Relaxed structures: ZrC on BeTe(110)

The contact is strained to fit the semiconductor's face, in one or more orientations, and the learned potential PET-MAD chose the terminations. DFT then relaxed each cell, with the semiconductor's middle held.

A periodic cell with two interfaces (Be58C60Te68Zr72), relaxed in r2SCAN:
258
Lattice="-8.0047 5.6602 0 -4.0024 -11.3204 0 2.6532 2.1567 43.9909" pbc="T T T"
Be -6.003 -8.49 0
Te -8.005 -7.075 0
Te -4.002 -7.075 0
Be -10.006 -2.83 0
Be -6.004 -2.83 0
Be -2.001 -2.83 0
Te -8.005 -1.415 0
Te -4.002 -1.415 0
Be -6.003 2.83 0
Te -8.005 4.245 0
Be -8.005 -5.66 2.001
Be -4.002 -5.66 2.001
Te -10.006 -4.245 2.001
Te -6.003 -4.245 2.001
Te -2.001 -4.245 2.001
Be -8.005 0 2.001
Be -4.002 0 2.001
Be 0 0 2.001
Te -6.003 1.415 2.001
Te -2.001 1.415 2.001
Be -6.003 -8.49 4.002
Te -8.005 -7.075 4.002
Te -4.002 -7.075 4.002
Be -10.006 -2.83 4.002
Be -6.003 -2.83 4.002
Be -2.001 -2.83 4.002
Te -8.005 -1.415 4.002
Te -4.002 -1.415 4.002
Be -6.003 2.83 4.002
Te -8.005 4.245 4.002
Be -8.005 -5.66 6.003
Be -4.002 -5.66 6.003
Te -10.006 -4.245 6.003
Te -6.003 -4.245 6.003
Te -2.001 -4.245 6.003
Be -8.005 0 6.003
Be -4.002 0 6.003
Be 0 0 6.003
Te -6.004 1.415 6.003
Te -2.001 1.415 6.003
Be -6.071 -8.442 7.915
Be -9.997 -2.756 7.948
Te -4.041 -7.084 7.979
Te -8.044 -7.03 8.003
Be -1.995 -2.847 8.027
Te -3.999 -1.503 7.989
Te -7.974 -1.44 7.994
Be -6 2.822 8.003
Be -6.003 -2.922 8.084
Te -8.012 4.253 8.098
Be -3.948 0.046 9.807
Be -0.083 0.365 9.812
Be -4.128 -5.675 9.938
Be -7.918 0.04 9.902
Te -5.919 1.36 9.898
Te -2.131 1.595 9.9
Be -7.993 -5.594 9.973
Te -2.06 -4.378 10.006
Te -9.953 -4.109 9.966
Te -6.025 -4.219 10.209
Te -4.198 -7.073 12.173
Te -3.828 -1.151 12.212
Te -8.225 -6.885 12.25
Be -2.088 -3.601 12.288
Be -10.27 -3.27 12.267
Te -7.776 -0.963 12.272
Te -0.202 0.49 12.401
Te -7.649 2.827 12.356
Zr -6.469 -7.188 14.52
Zr -9.228 -5.246 14.505
Zr -6.213 -3.913 14.509
Zr -5.797 -0.608 14.503
Zr -2.805 0.76 14.501
Zr -8.515 1.245 14.54
Zr -5.511 2.699 14.484
Zr -3.832 -9.072 14.574
Zr -3.502 -5.762 14.578
Zr -3.129 -2.502 14.608
Zr -8.885 -2.092 14.569
Zr -0.198 -1.123 14.675
C -3.579 2.553 15.633
C -1.622 -5.994 15.714
C -7.285 -5.462 15.664
C -4.333 -4.036 15.679
C -6.934 -2.184 15.665
C -3.925 -0.748 15.744
C -6.616 1.107 15.679
C -6.263 4.417 15.666
C -4.591 -7.322 15.758
C -9.998 -3.61 15.801
C -1.283 -2.696 15.8
C -0.966 0.667 15.783
Zr -2.735 -7.525 17.227
Zr -5.405 -5.64 17.212
Zr -2.389 -4.225 17.24
Zr -8.076 -3.764 17.219
Zr -5.064 -2.333 17.203
Zr -2.068 -0.919 17.238
Zr -7.718 -0.455 17.205
Zr -4.724 0.966 17.183
Zr -1.735 2.378 17.194
Zr -7.39 2.823 17.224
Zr -4.391 4.266 17.171
Zr -7.072 6.167 17.235
C -3.842 -9.099 18.518
C -6.51 -7.197 18.491
C -3.513 -5.789 18.516
C -9.166 -5.326 18.497
C -6.174 -3.901 18.497
C -3.176 -2.499 18.516
C -8.831 -2.022 18.501
C -0.163 -1.088 18.517
C -5.837 -0.602 18.493
C -2.841 0.82 18.508
C -8.505 1.271 18.506
C -5.494 2.701 18.489
Zr -4.621 -7.369 19.902
Zr -1.612 -5.953 19.899
Zr -7.287 -5.483 19.898
Zr -4.286 -4.065 19.903
Zr -9.952 -3.592 19.907
Zr -1.279 -2.651 19.905
Zr -6.95 -2.176 19.894
Zr -3.95 -0.762 19.898
Zr -0.949 0.654 19.903
Zr -6.611 1.123 19.895
Zr -3.615 2.54 19.884
Zr -6.28 4.425 19.893
C -2.725 -7.52 21.249
C -5.392 -5.633 21.25
C -8.055 -3.749 21.248
C -2.059 -0.918 21.247
C -7.724 -0.447 21.247
C 0.95 0.497 21.246
C -4.724 0.968 21.243
C -1.724 2.386 21.247
C -7.389 2.85 21.244
C -4.386 4.272 21.244
C -2.394 -4.222 21.254
C -5.06 -2.334 21.251
Zr -3.833 -9.094 22.6
Zr -6.503 -7.207 22.601
Zr -3.499 -5.791 22.598
Zr -9.166 -5.319 22.598
Zr -6.169 -3.901 22.599
Zr -3.167 -2.49 22.6
Zr -8.833 -2.014 22.595
Zr -0.162 -1.075 22.591
Zr -5.835 -0.604 22.598
Zr -2.834 0.815 22.591
Zr -8.502 1.284 22.593
Zr -5.494 2.701 22.59
C -4.614 -7.354 24.003
C -1.616 -5.94 23.99
C -7.266 -5.484 24.004
C -4.283 -4.065 24.02
C -9.939 -3.581 23.982
C -1.283 -2.653 23.983
C -6.942 -2.176 23.992
C -3.95 -0.77 23.997
C -0.944 0.662 23.973
C -6.612 1.126 23.982
C -3.608 2.539 23.987
C -6.265 4.425 23.979
Zr -2.703 -7.519 25.282
Zr -5.382 -5.623 25.29
Zr -2.381 -4.215 25.286
Zr -8.057 -3.738 25.282
Zr -5.059 -2.322 25.302
Zr -2.05 -0.893 25.259
Zr -7.72 -0.443 25.291
Zr 0.959 0.49 25.272
Zr -4.722 0.981 25.291
Zr -1.722 2.375 25.286
Zr -7.375 2.856 25.262
Zr -4.389 4.267 25.294
C -0.503 -4.352 26.744
C -8.84 -1.998 26.704
C -0.144 -1.064 26.7
C -2.819 0.833 26.72
C -5.166 5.983 26.747
C -6.163 -3.925 26.848
C -3.2 -2.488 26.818
C -5.85 -0.589 26.802
C 0.191 2.212 26.768
C -5.493 2.656 26.765
C -2.484 4.125 26.831
C -3.501 -5.806 26.868
Zr -4.59 -7.361 27.946
Zr -9.932 -3.619 27.906
Zr -1.246 -2.615 27.85
Zr -3.947 -0.728 27.946
Zr -0.909 0.634 27.909
Zr -1.559 -5.95 27.959
Zr -7.271 -5.479 27.951
Zr -6.97 -2.147 27.956
Zr -6.632 1.187 27.994
Zr -3.614 2.485 28.001
Zr -6.29 4.409 27.951
Zr -4.286 -4.035 28.062
Be 0.357 -2.399 29.928
Te -5.562 -5.996 30.226
Te -8.967 -2.074 30.177
Te -5.145 -2.104 30.191
Te 1.057 0.504 30.177
Te -2.554 0.623 30.206
Te -1.438 -4.02 30.328
Te -5.41 2.66 30.345
Te -3.343 -7.659 33.838
Te -7.339 -1.994 33.872
Te -3.341 -2.002 33.865
Te 0.647 -2.008 33.867
Te -3.346 3.66 33.856
Be -9.347 -3.12 34.46
Be -5.342 -3.127 34.468
Be -1.351 -3.141 34.468
Be -5.344 2.528 34.456
Be -1.34 2.535 34.452
Be -3.349 -6.365 35.934
Be -7.346 -0.697 35.95
Be -3.344 -0.696 35.944
Be 0.652 -0.69 35.946
Be -3.347 4.963 35.941
Te -5.347 -4.943 35.995
Te -1.348 -4.948 36
Te -5.346 0.722 35.996
Te -1.347 0.726 35.993
Te -5.349 6.383 35.992
Te -3.35 -7.749 37.987
Be -9.354 -3.504 37.987
Be -5.351 -3.504 37.987
Be -1.349 -3.504 37.987
Te -7.353 -2.088 37.987
Te -3.35 -2.088 37.987
Te 0.652 -2.088 37.987
Be -5.351 2.157 37.987
Be -1.349 2.157 37.987
Te -3.35 3.572 37.987
Be -3.35 -6.334 39.989
Te -5.351 -4.919 39.989
Te -1.349 -4.919 39.989
Be -7.353 -0.673 39.989
Be -3.35 -0.673 39.989
Be 0.652 -0.673 39.989
Te -5.351 0.742 39.989
Te -1.349 0.742 39.989
Be -3.35 4.987 39.989
Te -5.351 6.402 39.989
Te -3.35 -7.749 41.99
Be -9.354 -3.504 41.99
Be -5.351 -3.504 41.99
Be -1.349 -3.504 41.99
Te -7.353 -2.088 41.99
Te -3.35 -2.088 41.99
Te 0.652 -2.088 41.99
Be -5.351 2.157 41.99
Be -1.349 2.157 41.99
Te -3.35 3.572 41.99

A periodic cell with two interfaces (Be46C40Te52Zr45), relaxed in r2SCAN:
183
Lattice="8.0047 5.6602 0 -8.0047 5.6602 0 -2.8686 0.1177 37.854" pbc="T T T"
Be -2.001 2.83 0
Be 2.001 2.83 0
Te -4.002 4.245 0
Te 0 4.245 0
Te 4.002 4.245 0
Be -2.001 8.49 0
Be 2.001 8.49 0
Te 0 9.905 0
Te -2.001 1.415 2.001
Be -8.005 5.66 2.001
Be -4.002 5.66 2.001
Be 0 5.66 2.001
Be 4.002 5.66 2.001
Te -6.004 7.075 2.001
Te -2.001 7.075 2.001
Te 2.001 7.075 2.001
Be -2.001 2.83 4.002
Be 2.001 2.83 4.002
Te -4.002 4.245 4.002
Te 0 4.245 4.002
Te 4.002 4.245 4.002
Be -2.001 8.49 4.002
Be 2.001 8.49 4.002
Te 0 9.905 4.002
Te -2.001 1.415 6.003
Be -8.005 5.66 6.003
Be -4.002 5.66 6.003
Be 0 5.66 6.003
Be 4.002 5.66 6.003
Te -6.004 7.075 6.003
Te -2.001 7.075 6.003
Te 2.001 7.075 6.003
Te 4.004 4.216 7.947
Be -1.994 2.871 7.989
Be 1.972 2.858 7.993
Te -3.999 4.255 7.986
Te -0.01 4.271 7.972
Be -2.004 8.498 8.012
Te 0.006 9.871 7.963
Be 2.026 8.474 8.052
Be -8.041 5.832 9.754
Be 4.085 5.755 9.787
Be -4.103 5.747 9.908
Te -2.012 1.518 10.001
Be 0.046 5.657 9.973
Te -6.029 7.162 10.007
Te 2.026 7.021 10.104
Te -1.984 7.06 10.124
Te -4.413 4.298 11.843
Te 4.239 4.312 11.8
Te 0.035 10.025 11.751
Te 0.015 4.107 11.853
Be -1.803 8.568 12.299
Zr -1.709 0.67 13.303
Zr -6.475 6.334 13.32
Zr 3.101 6.451 13.324
Zr -3.317 6.37 13.368
Zr -0.052 6.437 13.38
C -1.695 7.8 13.889
C -3.286 2.02 13.999
C -0.101 1.974 13.999
C -4.902 7.678 14.008
C 1.513 7.752 14.04
Zr -4.872 3.618 14.743
Zr -1.679 3.591 14.688
Zr 1.49 3.596 14.695
Zr -3.337 9.299 14.734
Zr -0.078 9.308 14.743
C 3.089 5.215 15.246
C -6.487 5.19 15.276
C -3.272 5.224 15.26
C -0.096 5.239 15.273
C -1.707 10.854 15.266
Zr -0.096 1.062 16.109
Zr -4.898 6.734 16.128
Zr -1.692 6.743 16.127
Zr 1.512 6.739 16.134
Zr 4.708 6.726 16.12
C -1.692 2.652 16.748
C -4.887 2.646 16.788
C 1.502 2.653 16.751
C -3.296 8.312 16.765
C -0.097 8.314 16.779
Zr -6.491 4.172 17.525
Zr -3.287 4.164 17.518
Zr -0.093 4.167 17.508
Zr 3.097 4.169 17.521
Zr -1.698 9.832 17.516
C -8.1 5.721 18.205
C -4.893 5.72 18.201
C -1.688 5.729 18.192
C 1.508 5.725 18.212
C 4.704 5.721 18.211
Zr -1.695 1.614 18.924
Zr -6.502 7.268 18.922
Zr -3.295 7.271 18.917
Zr -0.088 7.276 18.926
Zr 3.111 7.273 18.931
C -3.289 3.163 19.639
C -0.091 3.156 19.639
C -4.899 8.821 19.625
C -1.7 8.828 19.64
C 1.508 8.821 19.649
Zr -8.106 4.717 20.329
Zr -4.893 4.708 20.327
Zr -1.684 4.722 20.316
Zr 1.507 4.714 20.332
Zr 4.702 4.712 20.326
C -3.286 6.236 21.044
C -1.696 0.582 21.08
C -6.504 6.23 21.068
C -0.088 6.243 21.078
C 3.105 6.228 21.11
Zr -0.093 2.139 21.719
Zr -3.293 2.161 21.74
Zr -4.89 7.791 21.703
Zr -1.692 7.805 21.72
Zr 1.502 7.822 21.751
C 1.516 3.642 22.57
C -4.893 3.683 22.574
C -1.666 3.661 22.593
C -3.311 9.312 22.586
C -0.113 9.326 22.602
Zr -6.493 5.218 23.114
Zr -3.276 5.234 23.101
Zr -0.065 5.272 23.146
Zr 3.099 5.296 23.134
Zr -1.754 10.916 23.112
C -4.882 6.739 23.792
C -1.698 6.82 23.832
C -3.301 1.217 23.865
C -8.092 6.769 23.936
C 1.509 6.872 23.875
Zr -1.673 2.563 24.532
Zr -3.306 8.033 24.488
Zr -6.431 8.082 24.452
Zr -4.882 2.521 24.574
Zr -0.131 8.156 24.562
Be -8.276 5.882 25.401
Te -3.074 4.443 26.014
Te 0.635 4.466 25.99
Te -2.294 10.15 26.006
Te -6.57 4.379 26.123
Te 3.125 7.066 27.726
Te -4.847 7.387 27.7
Te -0.877 1.528 27.812
Te -0.847 7.217 27.833
Be 1.065 5.797 27.996
Be 5.165 5.799 28.036
Be -6.783 5.928 28.034
Be -2.895 5.917 27.957
Be -4.863 2.876 29.769
Te -2.893 4.358 29.844
Be -4.864 8.622 29.836
Be -0.854 8.603 29.832
Be -0.861 2.993 29.864
Te 1.138 4.34 29.901
Te -6.836 4.357 29.878
Te -2.857 9.99 29.913
Te -0.867 1.533 31.851
Be -6.871 5.778 31.851
Be -2.869 5.778 31.851
Be 1.134 5.778 31.851
Be 5.136 5.778 31.851
Te -4.87 7.193 31.851
Te -0.867 7.193 31.851
Te 3.135 7.193 31.851
Be -4.87 2.948 33.852
Be -0.867 2.948 33.852
Te -6.871 4.363 33.852
Te -2.869 4.363 33.852
Te 1.134 4.363 33.852
Be -4.87 8.608 33.852
Be -0.867 8.608 33.852
Te -2.869 10.023 33.852
Te -0.867 1.533 35.853
Be -6.871 5.778 35.853
Be -2.869 5.778 35.853
Be 1.134 5.778 35.853
Be 5.136 5.778 35.853
Te -4.87 7.193 35.853
Te -0.867 7.193 35.853
Te 3.135 7.193 35.853
